Relaxed surfaces of Ti4WIr3 (I4/mmm)

Miller indices refer to the conventional cell with roughly a = 4.4 Å, c = 12.4 Å. A slab's termination, or an adsorbate's site, needn't be the most stable one. Unless it was free, the lattice is the bulk crystal's, which may come from another functional.

A (100) slab with OH added as an adsorbate (HIr24OTi32W8), relaxed in r2SCAN with the first 32 atoms held:
66
Lattice="8.8287 0 0 0 12.3058 0 0 0 21.3615" pbc="T T F"
Ti 2.207 1.578 6.126
Ti 6.622 1.578 6.126
Ti 2.207 4.642 6.078
Ti 6.622 4.642 6.078
Ti 2.207 7.664 6.078
Ti 6.622 7.664 6.078
Ti 2.207 10.728 6.126
Ti 6.622 10.728 6.126
W 0 0 6.169
W 4.414 0 6.169
Ir 0 3.088 6.296
Ir 4.414 3.088 6.296
Ir 0 6.153 6.278
Ir 4.414 6.153 6.278
Ir 0 9.218 6.296
Ir 4.414 9.218 6.296
Ir 2.207 0 8.307
Ir 6.622 0 8.307
Ti 0 1.527 8.293
Ti 4.414 1.527 8.293
Ir 2.207 3.066 8.337
Ir 6.622 3.066 8.337
Ti 0 4.618 8.307
Ti 4.414 4.618 8.307
W 2.207 6.153 8.323
W 6.622 6.153 8.323
Ti 0 7.687 8.307
Ti 4.414 7.687 8.307
Ir 2.207 9.24 8.337
Ir 6.622 9.24 8.337
Ti 0 10.779 8.293
Ti 4.414 10.779 8.293
W 4.412 0 10.538
W 8.827 0 10.536
Ir 4.412 3.081 10.528
Ir 8.823 3.087 10.526
Ir 4.412 9.225 10.528
Ir 8.823 9.218 10.526
Ti 2.206 1.538 10.551
Ti 6.618 1.537 10.554
Ti 2.207 4.63 10.571
Ti 6.615 4.631 10.569
Ir 4.418 6.153 10.554
Ir 8.821 6.153 10.576
Ti 2.207 7.675 10.571
Ti 6.615 7.675 10.569
Ti 2.206 10.768 10.551
Ti 6.618 10.769 10.554
Ir 2.206 0 12.583
Ir 6.618 0 12.585
Ir 2.198 3.054 12.565
Ir 6.622 3.06 12.57
W 2.24 6.153 12.648
Ir 6.621 9.246 12.57
Ir 2.198 9.252 12.565
Ti 4.405 4.577 12.75
W 6.549 6.153 12.667
Ti 4.405 7.728 12.75
Ti 4.411 1.509 12.789
Ti 8.827 1.499 12.788
Ti 8.819 4.518 12.763
Ti 8.819 7.788 12.763
Ti 4.411 10.797 12.789
Ti 8.827 10.807 12.788
O 0.367 6.153 14.005
H 0.492 6.155 14.961

A (100) slab with OH added as an adsorbate (HIr24OTi32W8), relaxed in r2SCAN with the first 32 atoms held:
66
Lattice="8.8287 0 0 0 12.3058 0 0 0 21.3615" pbc="T T F"
Ti 2.207 1.578 6.126
Ti 6.622 1.578 6.126
Ti 2.207 4.642 6.078
Ti 6.622 4.642 6.078
Ti 2.207 7.664 6.078
Ti 6.622 7.664 6.078
Ti 2.207 10.728 6.126
Ti 6.622 10.728 6.126
W 0 0 6.169
W 4.414 0 6.169
Ir 0 3.088 6.296
Ir 4.414 3.088 6.296
Ir 0 6.153 6.278
Ir 4.414 6.153 6.278
Ir 0 9.218 6.296
Ir 4.414 9.218 6.296
Ir 2.207 0 8.307
Ir 6.622 0 8.307
Ti 0 1.527 8.293
Ti 4.414 1.527 8.293
Ir 2.207 3.066 8.337
Ir 6.622 3.066 8.337
Ti 0 4.618 8.307
Ti 4.414 4.618 8.307
W 2.207 6.153 8.323
W 6.622 6.153 8.323
Ti 0 7.687 8.307
Ti 4.414 7.687 8.307
Ir 2.207 9.24 8.337
Ir 6.622 9.24 8.337
Ti 0 10.779 8.293
Ti 4.414 10.779 8.293
W 0 0 10.535
W 4.414 0 10.537
Ir 0 3.082 10.518
Ir 4.414 3.084 10.532
Ir 0 9.223 10.518
Ir 4.414 9.221 10.532
Ti 2.21 1.537 10.551
Ti 6.619 1.537 10.551
Ti 2.211 4.632 10.572
Ti 6.618 4.632 10.572
Ir 0 6.153 10.568
Ir 4.414 6.153 10.57
Ti 2.211 7.673 10.572
Ti 6.618 7.673 10.572
Ti 2.21 10.768 10.551
Ti 6.619 10.768 10.551
Ir 2.209 0 12.582
Ir 6.62 0 12.582
Ir 2.205 3.054 12.567
Ir 6.623 3.054 12.567
Ir 2.205 9.252 12.567
Ir 6.623 9.252 12.567
Ti 0 4.486 12.747
W 2.229 6.152 12.661
W 6.6 6.152 12.661
Ti 0 7.819 12.748
Ti 0 1.49 12.788
Ti 4.414 1.509 12.79
Ti 4.414 4.588 12.758
Ti 4.414 7.717 12.758
Ti 0 10.815 12.788
Ti 4.414 10.796 12.79
O 0 6.151 13.973
H 0 6.151 14.938
